Relaxed structures from a DFT study of W in place of Ti at the 180° domain wall on (100) in tetragonal BaTiO3

They can include metastable forms and reference structures, such as a clean host or a free molecule. Learned potentials proposed many of the starting structures, and made any amorphous part.

The defect with the wall at one place (Ba36O108Ti35W, charge +2), relaxed in r2SCAN+rVV10:
180
Lattice="8.3186 0 0 0 7.8106 0 -0.0004 0 35.1627" pbc="T T T"
Ba 4.157 0.02 0.014
Ba 8.314 0.02 0.014
O 2.074 1.97 -0.002
O 6.233 1.97 -0.001
Ba 4.157 3.924 0.014
Ba 8.314 3.924 0.014
O 2.074 5.875 -0.001
O 6.233 5.876 -0.001
O 2.124 0.018 1.953
O 6.283 0.018 1.953
O 0.114 1.971 1.962
Ti 1.942 1.972 1.968
O 4.273 1.971 1.962
Ti 6.1 1.972 1.968
O 2.124 3.924 1.953
O 6.283 3.923 1.953
O 0.115 5.876 1.963
Ti 1.941 5.878 1.971
O 4.273 5.876 1.962
Ti 6.1 5.878 1.968
Ba 4.095 0.02 3.91
Ba 8.253 0.02 3.91
O 2.12 1.971 3.911
O 6.279 1.971 3.911
Ba 4.095 3.924 3.91
Ba 8.253 3.924 3.91
O 2.121 5.876 3.911
O 6.279 5.876 3.911
O 2.116 0.018 5.866
O 6.275 0.018 5.866
O 0.113 1.971 5.862
Ti 1.935 1.972 5.853
O 4.272 1.971 5.862
Ti 6.094 1.972 5.853
O 2.116 3.924 5.866
O 6.275 3.924 5.866
O 0.114 5.877 5.862
Ti 1.935 5.877 5.85
O 4.272 5.877 5.862
Ti 6.093 5.877 5.853
Ba 4.097 0.02 7.805
Ba 8.254 0.02 7.804
O 2.121 1.971 7.821
O 6.28 1.971 7.82
Ba 4.097 3.924 7.805
Ba 8.254 3.924 7.804
O 2.122 5.876 7.82
O 6.28 5.876 7.82
Ti 1.944 1.972 9.739
Ti 6.103 1.972 9.739
Ti 1.944 5.877 9.73
Ti 6.103 5.878 9.739
O 2.128 0.018 9.781
O 6.286 0.018 9.779
O 0.116 1.971 9.763
O 4.275 1.971 9.762
O 2.128 3.924 9.781
O 6.287 3.923 9.779
O 0.117 5.876 9.762
O 4.275 5.876 9.763
Ba 4.162 0.021 11.703
Ba 8.317 0.02 11.703
O 2.074 1.971 11.738
O 6.234 1.97 11.733
Ba 4.162 3.922 11.703
Ba 8.317 3.923 11.703
O 2.075 5.876 11.735
O 6.235 5.875 11.735
Ti 2.201 1.971 13.639
Ti 6.361 1.973 13.637
Ti 2.202 5.877 13.615
Ti 6.363 5.878 13.637
O 2.021 0.016 13.695
O 6.182 0.017 13.69
O 4.03 1.971 13.681
O 8.192 1.971 13.681
O 2.021 3.926 13.695
O 6.182 3.923 13.69
O 4.03 5.876 13.679
O 8.194 5.876 13.682
Ba 0.034 0.024 15.602
Ba 4.2 0.02 15.603
O 6.169 1.97 15.645
Ba 0.034 3.92 15.602
Ba 4.2 3.922 15.603
O 2.018 1.971 15.664
O 2.021 5.876 15.657
O 6.175 5.875 15.656
Ti 6.34 1.972 17.535
Ti 2.18 5.877 17.497
Ti 6.354 5.877 17.543
O 2.008 0.011 17.63
O 6.17 0.016 17.601
Ti 2.188 1.971 17.553
O 4.019 1.971 17.593
O 8.172 1.971 17.575
O 2.008 3.93 17.63
O 6.17 3.924 17.601
O 4.005 5.876 17.61
O 8.185 5.876 17.593
Ba 4.222 0.04 19.497
Ba 8.3 0.052 19.483
Ba 4.222 3.903 19.497
Ba 8.3 3.89 19.483
O 1.99 1.97 19.579
O 6.164 1.97 19.554
O 1.97 5.876 19.61
O 6.177 5.876 19.578
O 6.18 0.001 21.494
Ti 2.17 1.971 21.493
O 3.981 1.971 21.493
Ti 6.361 1.971 21.493
O 8.185 1.971 21.493
O 6.18 3.941 21.494
O 1.992 3.97 21.493
W 2.102 5.876 21.493
O 3.94 5.876 21.493
Ti 6.402 5.876 21.492
O 8.291 5.876 21.493
O 1.992 7.782 21.493
O 1.989 1.97 23.407
O 6.162 1.97 23.433
O 1.968 5.875 23.376
O 6.176 5.876 23.41
Ba 4.22 0.039 23.488
Ba 8.298 0.052 23.502
Ba 4.22 3.903 23.488
Ba 8.298 3.89 23.502
O 2.005 0.011 25.356
O 6.167 0.016 25.386
Ti 2.184 1.972 25.432
O 4.016 1.971 25.394
Ti 6.336 1.972 25.449
O 8.168 1.971 25.411
O 2.004 3.929 25.356
O 6.167 3.925 25.386
O 3.999 5.876 25.376
Ti 6.352 5.877 25.441
O 8.182 5.876 25.394
Ti 2.175 5.877 25.489
O 2.012 1.97 27.322
O 6.162 1.97 27.341
O 2.014 5.875 27.329
O 6.169 5.875 27.33
Ba 0.029 0.025 27.383
Ba 4.196 0.02 27.382
Ba 0.029 3.919 27.383
Ba 4.196 3.924 27.382
O 2.018 0.016 29.287
O 6.178 0.017 29.292
Ti 2.199 1.972 29.345
O 4.022 1.971 29.307
Ti 6.357 1.973 29.347
O 8.182 1.971 29.306
O 2.018 3.925 29.286
O 6.178 3.924 29.292
O 4.021 5.876 29.309
Ti 6.361 5.878 29.346
O 8.186 5.876 29.305
Ti 2.198 5.878 29.369
O 2.021 1.97 31.244
O 6.18 1.97 31.249
O 2.021 5.875 31.248
O 6.182 5.875 31.247
Ba 0.043 0.021 31.279
Ba 4.207 0.021 31.28
Ba 0.043 3.922 31.278
Ba 4.207 3.923 31.28
O 2.023 0.017 33.206
O 6.183 0.018 33.208
Ti 2.204 1.973 33.238
O 4.032 1.971 33.211
Ti 6.364 1.972 33.239
O 8.192 1.971 33.211
O 2.023 3.924 33.206
O 6.183 3.923 33.208
Ti 2.204 5.878 33.248
O 4.031 5.876 33.212
Ti 6.365 5.878 33.238
O 8.193 5.876 33.212

The defect with the wall at one place (Ba36O108Ti35W, charge +2), relaxed in r2SCAN+rVV10:
180
Lattice="8.3186 0 0 0 7.8106 0 -0.0004 0 35.1627" pbc="T T T"
O 2.055 1.97 0.015
O 6.215 1.971 0.01
O 2.054 5.876 0.011
O 6.213 5.876 0.012
Ti 1.928 1.973 1.916
Ti 6.087 1.972 1.914
Ti 1.927 5.878 1.892
Ti 6.084 5.877 1.915
O 2.108 0.016 1.972
O 6.266 0.018 1.966
O 0.099 1.971 1.958
O 4.256 1.971 1.958
O 2.108 3.925 1.972
O 6.266 3.924 1.966
O 0.099 5.877 1.955
O 4.253 5.877 1.959
Ba 4.094 0.024 3.879
Ba 8.247 0.02 3.88
O 2.11 1.971 3.94
O 6.278 1.971 3.922
Ba 4.095 3.919 3.879
Ba 8.247 3.923 3.88
O 2.107 5.876 3.933
O 6.272 5.877 3.932
Ti 1.941 1.971 5.829
Ti 6.107 1.971 5.812
Ti 1.949 5.876 5.772
Ti 6.092 5.876 5.82
O 2.12 0.012 5.907
O 6.277 0.017 5.877
O 0.109 1.972 5.869
O 4.275 1.972 5.852
O 2.12 3.931 5.906
O 6.277 3.926 5.877
O 0.124 5.877 5.886
O 4.262 5.877 5.869
Ba 8.226 0.04 7.774
Ba 4.147 0.053 7.76
O 6.283 1.971 7.83
Ba 4.147 3.89 7.76
Ba 8.226 3.903 7.774
O 2.137 1.972 7.856
O 2.159 5.877 7.887
O 6.27 5.876 7.854
O 6.267 0 9.77
O 0.147 1.971 9.77
Ti 1.958 1.972 9.769
O 4.262 1.971 9.77
Ti 6.087 1.974 9.769
O 6.267 3.94 9.77
O 2.137 3.971 9.77
O 0.189 5.877 9.77
W 2.026 5.877 9.769
O 4.156 5.877 9.77
Ti 6.046 5.879 9.769
O 2.137 7.783 9.77
O 2.139 1.972 11.684
O 6.285 1.97 11.709
O 2.16 5.877 11.652
O 6.271 5.875 11.686
Ba 8.228 0.04 11.765
Ba 4.149 0.054 11.779
Ba 4.149 3.891 11.779
Ba 8.228 3.903 11.765
O 2.124 0.013 13.632
O 2.124 3.932 13.633
O 6.281 0.015 13.662
O 0.113 1.971 13.671
Ti 1.944 1.971 13.709
O 4.279 1.971 13.687
Ti 6.111 1.974 13.726
O 6.281 3.924 13.662
O 0.128 5.877 13.653
O 4.266 5.877 13.67
Ti 6.096 5.879 13.718
Ti 1.953 5.876 13.766
O 2.116 1.972 15.599
O 6.285 1.97 15.617
O 2.114 5.878 15.606
O 6.279 5.875 15.607
Ba 4.099 0.025 15.659
Ba 8.252 0.02 15.659
Ba 4.099 3.92 15.659
Ba 8.252 3.923 15.659
O 2.111 0.018 17.563
O 6.269 0.017 17.569
O 0.107 1.972 17.583
Ti 1.93 1.971 17.622
O 4.265 1.972 17.583
Ti 6.09 1.972 17.624
O 2.111 3.927 17.563
O 6.269 3.924 17.569
O 0.107 5.877 17.586
Ti 1.93 5.876 17.645
O 4.262 5.877 17.582
Ti 6.087 5.878 17.623
O 2.108 1.971 19.52
O 6.267 1.971 19.525
O 2.108 5.877 19.524
O 6.265 5.876 19.524
Ba 4.086 0.021 19.555
Ba 8.24 0.021 19.556
Ba 4.086 3.923 19.555
Ba 8.24 3.923 19.556
O 2.106 0.018 21.483
O 6.264 0.019 21.484
O 0.097 1.971 21.488
Ti 1.925 1.973 21.515
O 4.255 1.972 21.488
Ti 6.083 1.972 21.516
O 2.106 3.924 21.483
O 6.264 3.924 21.485
O 0.097 5.877 21.489
Ti 1.924 5.878 21.524
O 4.254 5.877 21.488
Ti 6.082 5.877 21.515
O 2.055 1.971 23.437
O 6.215 1.971 23.439
O 2.055 5.876 23.439
O 6.214 5.876 23.439
Ba 4.133 0.02 23.454
Ba 8.29 0.02 23.453
Ba 4.133 3.924 23.454
Ba 8.29 3.924 23.453
O 2.005 0.018 25.392
O 6.165 0.018 25.393
Ti 2.188 1.973 25.408
O 4.015 1.972 25.402
Ti 6.347 1.973 25.408
O 8.175 1.972 25.402
O 2.005 3.924 25.392
O 6.165 3.923 25.392
Ti 2.188 5.878 25.411
O 4.014 5.877 25.402
Ti 6.348 5.878 25.407
O 8.175 5.877 25.402
Ba 0.034 0.021 27.35
Ba 4.194 0.02 27.35
Ba 0.034 3.925 27.35
Ba 4.194 3.925 27.35
O 2.009 1.971 27.35
O 6.168 1.97 27.351
O 2.008 5.876 27.35
O 6.168 5.875 27.351
O 2.013 0.018 29.305
O 6.172 0.017 29.305
Ti 2.194 1.974 29.293
O 4.016 1.971 29.301
Ti 6.354 1.975 29.292
O 8.175 1.971 29.301
O 2.013 3.923 29.305
O 6.172 3.922 29.305
Ti 2.194 5.879 29.29
O 4.015 5.877 29.301
Ti 6.354 5.88 29.292
O 8.176 5.877 29.301
Ba 0.032 0.021 31.244
Ba 4.193 0.021 31.244
Ba 0.032 3.924 31.244
Ba 4.193 3.924 31.244
O 2.008 1.971 31.26
O 6.167 1.97 31.259
O 2.007 5.876 31.259
O 6.167 5.876 31.26
O 2.001 0.017 33.22
O 6.161 0.018 33.219
Ti 2.184 1.973 33.179
O 4.012 1.971 33.203
Ti 6.345 1.973 33.178
O 8.173 1.972 33.202
O 2.001 3.924 33.22
O 6.161 3.924 33.219
Ti 2.185 5.879 33.17
O 4.012 5.877 33.201
Ti 6.345 5.878 33.179
O 8.173 5.877 33.202
Ba 4.131 0.021 35.142
Ba 8.285 0.022 35.143
Ba 4.131 3.923 35.142
Ba 8.285 3.923 35.143

The defect with the wall at one place (Ba36O108Ti35W, charge +2), relaxed in r2SCAN+rVV10:
180
Lattice="8.3186 0 0 0 7.8106 0 -0.0004 0 35.1627" pbc="T T T"
Ba 4.149 0.02 0.001
Ba 8.307 0.02 0.001
O 2.069 1.972 0.002
O 6.228 1.972 0.001
Ba 4.149 3.925 0.001
Ba 8.307 3.925 0.001
O 2.069 5.877 0.002
O 6.228 5.877 0.001
Ti 1.935 1.973 1.946
Ti 6.094 1.973 1.946
Ti 1.935 5.878 1.943
Ti 6.094 5.878 1.946
O 2.117 0.019 1.955
O 6.276 0.019 1.955
O 0.108 1.972 1.957
O 4.267 1.972 1.957
O 2.117 3.925 1.955
O 6.276 3.924 1.955
O 0.108 5.877 1.957
O 4.266 5.877 1.957
Ba 4.091 0.02 3.897
Ba 8.248 0.02 3.897
O 2.115 1.972 3.915
O 6.274 1.972 3.913
Ba 4.091 3.924 3.897
Ba 8.248 3.924 3.897
O 2.115 5.877 3.914
O 6.274 5.877 3.914
Ti 1.932 1.972 5.832
Ti 6.09 1.971 5.832
Ti 1.931 5.877 5.823
Ti 6.09 5.877 5.832
O 2.113 0.019 5.87
O 6.272 0.02 5.869
O 0.109 1.972 5.858
O 4.268 1.972 5.858
O 2.113 3.925 5.87
O 6.272 3.925 5.869
O 0.11 5.877 5.858
O 4.268 5.877 5.858
Ba 4.096 0.021 7.793
Ba 8.251 0.021 7.793
O 2.117 1.972 7.829
O 6.276 1.972 7.824
Ba 4.096 3.923 7.793
Ba 8.251 3.923 7.793
O 2.118 5.878 7.825
O 6.276 5.877 7.826
Ti 1.946 1.972 9.726
Ti 6.099 1.973 9.724
Ti 1.945 5.878 9.703
Ti 6.1 5.878 9.725
O 2.128 0.018 9.791
O 6.284 0.018 9.785
O 0.116 1.972 9.764
O 4.269 1.972 9.762
O 2.128 3.927 9.79
O 6.284 3.925 9.785
O 0.117 5.877 9.763
O 4.27 5.877 9.764
Ba 4.162 0.023 11.697
Ba 8.313 0.024 11.691
O 6.225 1.971 11.737
Ba 4.162 3.922 11.697
Ba 8.313 3.921 11.691
O 2.077 5.878 11.747
O 6.229 5.877 11.747
O 2.072 1.973 11.755
Ti 2.195 1.971 13.646
Ti 6.349 1.974 13.629
Ti 2.187 5.877 13.588
Ti 6.364 5.879 13.636
O 2.017 0.013 13.72
O 6.179 0.016 13.691
O 4.033 1.972 13.688
O 8.187 1.972 13.671
O 2.017 3.932 13.72
O 6.179 3.925 13.691
O 4.017 5.877 13.707
O 8.199 5.877 13.688
Ba 4.231 0.04 15.591
Ba 8.311 0.054 15.577
O 6.176 1.971 15.648
Ba 4.231 3.904 15.591
Ba 8.31 3.892 15.577
O 2.002 1.973 15.674
O 1.98 5.878 15.704
O 6.189 5.876 15.672
O 6.189 0.001 17.587
Ti 2.179 1.972 17.587
O 3.99 1.972 17.588
Ti 6.369 1.975 17.587
O 8.194 1.972 17.587
O 6.189 3.941 17.587
O 2 3.972 17.587
W 2.111 5.877 17.587
O 3.949 5.878 17.588
Ti 6.41 5.88 17.586
O 8.3 5.877 17.587
O 2.001 7.784 17.588
O 1.997 1.972 19.501
O 6.17 1.971 19.527
O 1.976 5.877 19.471
O 6.183 5.876 19.504
Ba 4.227 0.04 19.582
Ba 8.305 0.054 19.596
Ba 4.226 3.904 19.582
Ba 8.305 3.891 19.596
O 2.01 0.012 21.451
O 6.172 0.018 21.48
Ti 2.189 1.973 21.527
O 4.021 1.972 21.488
Ti 6.342 1.972 21.543
O 8.174 1.972 21.505
O 2.01 3.931 21.45
O 6.172 3.926 21.48
O 4.005 5.877 21.471
Ti 6.356 5.878 21.535
O 8.187 5.877 21.488
Ti 2.181 5.878 21.583
O 2.016 1.972 23.416
O 6.166 1.972 23.434
O 2.018 5.877 23.424
O 6.172 5.877 23.424
Ba 0.032 0.025 23.477
Ba 4.199 0.021 23.476
Ba 0.032 3.92 23.477
Ba 4.199 3.924 23.476
O 2.019 0.017 25.381
O 6.18 0.018 25.386
Ti 2.199 1.973 25.439
O 4.023 1.972 25.401
Ti 6.358 1.973 25.441
O 8.184 1.972 25.4
O 2.019 3.926 25.381
O 6.18 3.925 25.386
O 4.022 5.877 25.404
Ti 6.361 5.879 25.44
O 8.187 5.877 25.399
Ti 2.2 5.878 25.462
O 2.019 1.971 27.338
O 6.178 1.971 27.343
O 2.019 5.877 27.342
O 6.18 5.876 27.341
Ba 0.043 0.022 27.372
Ba 4.207 0.022 27.373
Ba 0.043 3.924 27.372
Ba 4.207 3.924 27.373
O 2.025 0.018 29.296
O 6.185 0.018 29.298
Ti 2.206 1.974 29.332
O 4.028 1.972 29.307
Ti 6.366 1.975 29.332
O 8.189 1.972 29.307
O 2.025 3.924 29.296
O 6.185 3.924 29.298
Ti 2.206 5.879 29.34
O 4.028 5.877 29.308
Ti 6.367 5.88 29.331
O 8.189 5.877 29.307
Ba 0.047 0.021 31.267
Ba 4.208 0.021 31.268
O 2.022 1.971 31.251
O 6.182 1.971 31.252
Ba 0.047 3.925 31.267
Ba 4.208 3.925 31.268
O 2.022 5.877 31.252
O 6.182 5.877 31.252
O 2.02 0.018 33.211
O 6.179 0.019 33.211
Ti 2.202 1.974 33.218
O 4.029 1.972 33.208
Ti 6.362 1.973 33.218
O 8.189 1.972 33.208
O 2.02 3.924 33.211
O 6.179 3.924 33.211
Ti 2.202 5.879 33.22
O 4.029 5.878 33.208
Ti 6.362 5.878 33.218
O 8.189 5.877 33.208

The defect with the wall at one place (Ba36O108Ti35W, charge +2), relaxed in r2SCAN+rVV10:
180
Lattice="8.3186 0 0 0 7.8106 0 -0.0004 0 35.1627" pbc="T T T"
Ba 4.145 0.02 0.001
Ba 8.303 0.02 0.001
O 2.065 1.972 0.002
O 6.224 1.972 0.001
Ba 4.145 3.925 0.001
Ba 8.303 3.925 0.001
O 2.065 5.877 0.002
O 6.224 5.877 0.001
Ti 1.93 1.973 1.946
Ti 6.088 1.973 1.946
Ti 1.929 5.878 1.944
Ti 6.088 5.878 1.946
O 2.112 0.019 1.956
O 6.271 0.019 1.955
O 0.102 1.972 1.958
O 4.261 1.972 1.957
O 2.112 3.925 1.956
O 6.271 3.924 1.955
O 0.103 5.877 1.957
O 4.261 5.877 1.957
Ba 4.083 0.02 3.897
Ba 8.241 0.02 3.897
O 2.107 1.972 3.916
O 6.267 1.972 3.914
Ba 4.083 3.924 3.897
Ba 8.241 3.924 3.897
O 2.107 5.877 3.915
O 6.266 5.877 3.914
Ti 1.922 1.972 5.833
Ti 6.081 1.972 5.833
Ti 1.922 5.877 5.824
Ti 6.081 5.877 5.833
O 2.103 0.019 5.871
O 6.262 0.02 5.869
O 0.1 1.972 5.859
O 4.259 1.972 5.859
O 2.103 3.925 5.871
O 6.262 3.925 5.869
O 0.1 5.877 5.858
O 4.258 5.877 5.859
Ba 4.084 0.021 7.793
Ba 8.239 0.021 7.793
O 2.108 1.972 7.829
O 6.267 1.972 7.824
Ba 4.084 3.923 7.793
Ba 8.239 3.923 7.793
O 2.107 5.878 7.825
O 6.266 5.877 7.826
Ti 1.928 1.972 9.725
Ti 6.084 1.973 9.724
Ti 1.927 5.877 9.703
Ti 6.082 5.878 9.725
O 2.107 0.018 9.787
O 6.264 0.018 9.781
O 0.104 1.972 9.766
O 4.259 1.972 9.765
O 2.107 3.927 9.787
O 6.264 3.925 9.781
O 0.103 5.877 9.764
O 4.257 5.877 9.765
Ba 4.094 0.023 11.692
Ba 8.244 0.023 11.687
O 2.115 1.973 11.749
O 6.268 1.971 11.735
Ba 4.094 3.922 11.692
Ba 8.244 3.921 11.688
O 2.111 5.878 11.742
O 6.263 5.876 11.744
Ti 1.948 1.971 13.636
Ti 6.098 1.974 13.625
Ti 1.943 5.877 13.581
Ti 6.092 5.879 13.632
O 2.127 0.012 13.721
O 6.274 0.018 13.692
O 0.108 1.972 13.663
O 4.261 1.972 13.673
O 2.127 3.934 13.722
O 6.274 3.924 13.692
O 0.113 5.877 13.675
O 4.255 5.877 13.695
Ba 4.192 0.046 15.593
Ba 8.276 0.049 15.567
O 6.223 1.97 15.644
Ba 4.192 3.898 15.593
Ba 8.276 3.896 15.567
O 2.056 1.973 15.672
O 2.038 5.878 15.701
O 6.241 5.876 15.667
O 6.198 0 17.583
Ti 2.185 1.971 17.587
O 4.002 1.972 17.593
Ti 6.38 1.975 17.586
O 8.208 1.972 17.586
O 6.198 3.941 17.583
O 2.007 3.971 17.585
O 0 5.878 17.583
W 2.117 5.877 17.587
O 3.961 5.877 17.595
Ti 6.416 5.88 17.585
O 2.008 7.784 17.585
O 2.006 1.973 19.502
O 6.183 1.971 19.525
O 1.989 5.877 19.472
O 6.198 5.876 19.501
Ba 4.236 0.04 19.581
Ba 8.315 0.053 19.596
Ba 4.236 3.904 19.581
Ba 8.315 3.892 19.596
O 2.019 0.012 21.451
O 6.181 0.017 21.479
Ti 2.199 1.973 21.526
O 4.031 1.972 21.488
Ti 6.35 1.972 21.543
O 8.182 1.972 21.505
O 2.019 3.932 21.451
O 6.181 3.926 21.479
O 4.016 5.877 21.471
Ti 6.365 5.877 21.536
O 8.196 5.877 21.488
Ti 2.191 5.878 21.582
O 2.023 1.972 23.416
O 6.173 1.971 23.434
O 2.026 5.877 23.423
O 6.179 5.877 23.424
Ba 0.04 0.025 23.476
Ba 4.206 0.021 23.476
Ba 0.04 3.92 23.476
Ba 4.206 3.924 23.476
O 2.025 0.017 25.38
O 6.185 0.018 25.386
Ti 2.205 1.973 25.439
O 4.029 1.972 25.401
Ti 6.364 1.973 25.44
O 8.189 1.972 25.4
O 2.025 3.926 25.38
O 6.185 3.925 25.386
O 4.028 5.877 25.403
Ti 6.367 5.879 25.44
O 8.192 5.877 25.399
Ti 2.205 5.879 25.462
O 2.023 1.971 27.337
O 6.182 1.971 27.342
O 2.023 5.877 27.341
O 6.184 5.877 27.34
Ba 0.046 0.022 27.372
Ba 4.21 0.022 27.373
Ba 0.046 3.924 27.372
Ba 4.21 3.924 27.373
O 2.027 0.018 29.296
O 6.187 0.018 29.297
Ti 2.208 1.974 29.331
O 4.03 1.972 29.307
Ti 6.368 1.975 29.332
O 8.19 1.972 29.307
O 2.027 3.924 29.296
O 6.187 3.924 29.297
Ti 2.208 5.879 29.34
O 4.03 5.877 29.308
Ti 6.369 5.88 29.331
O 8.191 5.877 29.307
Ba 0.047 0.021 31.267
Ba 4.208 0.021 31.268
O 2.023 1.971 31.251
O 6.182 1.971 31.252
Ba 0.047 3.925 31.267
Ba 4.208 3.925 31.268
O 2.022 5.877 31.252
O 6.182 5.877 31.252
O 2.018 0.018 33.211
O 6.178 0.019 33.211
Ti 2.2 1.974 33.218
O 4.027 1.972 33.208
Ti 6.36 1.973 33.218
O 8.187 1.972 33.208
O 2.018 3.924 33.211
O 6.178 3.924 33.211
Ti 2.2 5.879 33.22
O 4.027 5.877 33.208
Ti 6.361 5.878 33.218
O 8.188 5.877 33.208

The defect with the wall at one place (Ba36O108Ti35W, charge +2), relaxed in r2SCAN+rVV10:
180
Lattice="8.3186 0 0 0 7.8106 0 -0.0004 0 35.1627" pbc="T T T"
Ba 4.146 0.02 0.003
Ba 8.304 0.02 0.003
O 2.066 1.971 0.003
O 6.226 1.972 0.002
Ba 4.146 3.925 0.003
Ba 8.304 3.925 0.003
O 2.066 5.877 0.003
O 6.225 5.877 0.002
Ti 1.931 1.973 1.949
Ti 6.089 1.973 1.949
Ti 1.93 5.878 1.946
Ti 6.089 5.878 1.949
O 2.113 0.019 1.957
O 6.272 0.019 1.956
O 0.103 1.972 1.959
O 4.262 1.972 1.959
O 2.113 3.925 1.957
O 6.272 3.924 1.956
O 0.104 5.877 1.959
O 4.262 5.877 1.959
Ba 4.084 0.02 3.899
Ba 8.241 0.02 3.899
O 2.108 1.972 3.916
O 6.267 1.972 3.915
Ba 4.084 3.924 3.899
Ba 8.241 3.924 3.899
O 2.108 5.877 3.915
O 6.267 5.877 3.915
Ti 1.923 1.972 5.835
Ti 6.082 1.972 5.835
Ti 1.922 5.877 5.826
Ti 6.081 5.877 5.835
O 2.104 0.019 5.871
O 6.262 0.02 5.869
O 0.101 1.972 5.86
O 4.259 1.972 5.86
O 2.104 3.926 5.871
O 6.262 3.925 5.869
O 0.101 5.878 5.859
O 4.258 5.878 5.86
Ba 4.084 0.021 7.795
Ba 8.239 0.021 7.794
O 2.107 1.972 7.83
O 6.268 1.972 7.825
Ba 4.084 3.923 7.795
Ba 8.239 3.923 7.794
O 2.108 5.878 7.826
O 6.265 5.877 7.826
Ti 1.926 1.972 9.729
Ti 6.086 1.973 9.726
Ti 1.925 5.877 9.705
Ti 6.083 5.878 9.727
O 2.106 0.018 9.787
O 6.264 0.018 9.781
O 0.102 1.972 9.766
O 4.26 1.972 9.766
O 2.106 3.927 9.787
O 6.264 3.925 9.781
O 0.102 5.877 9.764
O 4.257 5.877 9.768
Ba 4.091 0.025 11.69
Ba 8.244 0.021 11.691
O 6.276 1.971 11.733
Ba 4.091 3.92 11.69
Ba 8.244 3.923 11.691
O 2.105 5.878 11.743
O 6.27 5.877 11.743
O 2.108 1.973 11.75
Ti 1.932 1.971 13.641
Ti 6.099 1.973 13.624
Ti 1.94 5.877 13.584
Ti 6.084 5.879 13.631
O 2.112 0.013 13.716
O 6.268 0.017 13.688
O 0.1 1.972 13.679
O 4.267 1.972 13.662
O 2.112 3.933 13.716
O 6.268 3.925 13.688
O 0.115 5.877 13.695
O 4.254 5.877 13.679
Ba 8.214 0.04 15.585
Ba 4.134 0.053 15.571
O 6.267 1.971 15.641
Ba 4.134 3.892 15.571
Ba 8.214 3.904 15.585
O 2.124 1.973 15.664
O 2.141 5.878 15.694
O 6.251 5.876 15.666
O 6.252 0.001 17.584
O 0.129 1.972 17.574
Ti 1.946 1.972 17.58
O 4.241 1.972 17.581
Ti 6.07 1.973 17.581
O 6.252 3.942 17.584
O 2.123 3.971 17.581
O 0.17 5.878 17.572
W 2.014 5.878 17.58
O 4.132 5.878 17.583
Ti 6.034 5.878 17.581
O 2.123 7.784 17.581
O 2.075 1.972 19.495
O 6.226 1.972 19.523
O 2.093 5.878 19.465
O 6.209 5.877 19.5
Ba 4.173 0.049 19.599
Ba 8.257 0.046 19.573
Ba 4.173 3.896 19.599
Ba 8.257 3.898 19.573
O 2.004 0.011 21.445
O 2.004 3.933 21.445
O 6.176 0.019 21.475
Ti 2.184 1.972 21.531
O 4.023 1.972 21.504
Ti 6.352 1.972 21.541
O 8.189 1.972 21.493
O 6.176 3.925 21.475
O 4.018 5.877 21.492
Ti 6.357 5.878 21.534
O 8.194 5.877 21.471
Ti 2.188 5.878 21.586
O 2.016 1.972 23.417
O 6.182 1.972 23.432
O 2.021 5.877 23.424
O 6.186 5.877 23.422
Ba 0.037 0.023 23.474
Ba 4.206 0.023 23.479
Ba 0.037 3.922 23.474
Ba 4.206 3.922 23.479
O 2.024 0.017 25.38
O 6.186 0.018 25.385
Ti 2.203 1.973 25.441
O 4.027 1.972 25.401
Ti 6.366 1.973 25.442
O 8.191 1.972 25.402
O 2.024 3.926 25.38
O 6.186 3.925 25.385
O 4.027 5.877 25.403
Ti 6.368 5.878 25.442
O 8.193 5.877 25.401
Ti 2.204 5.878 25.463
O 2.023 1.972 27.338
O 6.183 1.971 27.342
O 2.023 5.877 27.342
O 6.184 5.876 27.34
Ba 0.047 0.022 27.374
Ba 4.211 0.022 27.374
Ba 0.047 3.924 27.374
Ba 4.211 3.924 27.374
O 2.028 0.018 29.297
O 6.187 0.018 29.298
Ti 2.208 1.974 29.334
O 4.031 1.972 29.308
Ti 6.368 1.974 29.334
O 8.191 1.972 29.308
O 2.028 3.924 29.297
O 6.187 3.923 29.298
Ti 2.209 5.879 29.342
O 4.031 5.877 29.309
Ti 6.369 5.88 29.334
O 8.191 5.877 29.308
Ba 0.047 0.021 31.269
Ba 4.209 0.021 31.27
O 2.023 1.971 31.252
O 6.183 1.971 31.253
Ba 0.047 3.925 31.269
Ba 4.209 3.925 31.27
O 2.023 5.877 31.253
O 6.183 5.877 31.252
O 2.019 0.018 33.212
O 6.179 0.019 33.212
Ti 2.201 1.974 33.221
O 4.028 1.972 33.209
Ti 6.361 1.973 33.221
O 8.188 1.972 33.209
O 2.019 3.924 33.212
O 6.179 3.924 33.212
Ti 2.201 5.879 33.223
O 4.028 5.877 33.21
Ti 6.361 5.878 33.221
O 8.188 5.877 33.209
